Relaxed point defects in Sc5Ga3 (P63/mcm)

Each is one defect in a periodic cell, named by the atoms that it adds and removes. Nearby atoms may have rearranged, and its site needn't be the most stable one. Unless it was free, the lattice is the bulk crystal's, which may come from another functional.

One Sc vacancy (Ga18Sc29, net moment 1 μB), relaxed in r2SCAN:
47
Lattice="8.0779 0 -5.9449 -4.039 6.9957 -5.9449 4.039 6.9957 5.9449" pbc="T T T"
Ga -0.84 6.996 -7.874
Ga 6.419 2.787 -7.711
Ga 6.419 11.204 -7.711
Sc 4.982 5.258 -7.247
Sc 1.985 6.996 -7.221
Sc 4.982 8.734 -7.247
Ga 7.331 6.996 -6.977
Sc -0.313 4.833 -5.926
Sc -0.313 9.159 -5.926
Ga 1.567 2.841 -4.706
Ga 8.787 6.996 -4.663
Ga 1.567 11.15 -4.706
Ga 5.597 4.205 -4.519
Ga 0.876 6.996 -4.478
Ga 5.597 9.786 -4.519
Sc 7.05 1.745 -4.404
Sc 3.028 5.29 -4.42
Sc 5.895 6.996 -4.425
Sc 3.028 8.702 -4.42
Sc 7.05 12.246 -4.404
Sc 4.082 2.49 -2.951
Sc 7.86 4.633 -2.961
Sc 0.018 4.847 -2.951
Sc 0.018 9.144 -2.951
Sc 7.86 9.358 -2.961
Sc 4.082 11.501 -2.951
Sc 0.944 1.762 -1.945
Sc 0.944 12.229 -1.945
Sc 10.062 6.996 -1.845
Ga 7.198 6.996 -1.558
Ga 2.387 4.199 -1.513
Sc 4.954 5.323 -1.495
Sc 2.074 6.996 -1.506
Sc 4.954 8.669 -1.495
Ga 2.387 9.793 -1.513
Ga 6.369 2.838 -1.126
Ga 6.369 11.153 -1.126
Sc 0.003 4.426 -0.007
Sc 8.177 4.817 0
Sc 8.177 9.174 0
Sc 0.003 9.566 -0.007
Sc 2.985 5.283 1.33
Sc 5.926 6.996 1.314
Sc 2.985 8.709 1.33
Ga 1.554 2.759 1.839
Ga 8.906 6.996 1.81
Ga 1.554 11.232 1.839

One Ga vacancy (Ga17Sc30), relaxed in r2SCAN:
47
Lattice="8.0779 0 -5.9449 -4.039 6.9957 -5.9449 4.039 6.9957 5.9449" pbc="T T T"
Ga -0.769 6.996 -7.632
Sc 2.128 6.996 -7.482
Sc 5.027 5.323 -7.39
Sc 5.027 8.668 -7.39
Ga 6.465 2.814 -7.241
Ga 6.465 11.177 -7.241
Sc -0.052 4.776 -5.969
Sc -0.052 9.216 -5.969
Ga 5.669 4.172 -4.652
Ga 5.669 9.819 -4.652
Ga 1.61 2.839 -4.624
Ga 1.61 11.153 -4.624
Sc 7.081 1.669 -4.469
Sc 3.099 5.284 -4.524
Sc 5.954 6.996 -4.502
Sc 3.099 8.707 -4.524
Sc 7.081 12.322 -4.469
Sc -2.175 6.996 -4.332
Ga 8.873 6.996 -4.176
Sc 4.056 2.513 -2.984
Sc 8.062 4.461 -2.962
Sc 8.062 9.53 -2.962
Sc 4.056 11.478 -2.984
Sc -0.021 4.493 -2.932
Sc -0.021 9.498 -2.932
Ga 7.311 6.996 -1.821
Ga -0.807 6.996 -1.661
Sc 5.012 5.323 -1.506
Sc 2.08 6.996 -1.548
Sc 10.228 6.996 -1.542
Sc 5.012 8.669 -1.506
Sc 1 1.69 -1.388
Ga 2.433 4.222 -1.44
Ga 2.433 9.769 -1.44
Sc 1 12.301 -1.388
Ga 6.445 2.818 -1.283
Ga 6.445 11.173 -1.283
Sc 0.06 4.835 0.003
Sc 8.07 4.909 -0.005
Sc 8.07 9.083 -0.005
Sc 0.06 9.157 0.003
Ga 1.619 2.761 1.439
Sc 3.047 5.299 1.446
Sc 3.047 8.693 1.446
Ga 1.619 11.23 1.439
Sc 5.94 6.996 1.607
Ga 8.838 6.996 1.776
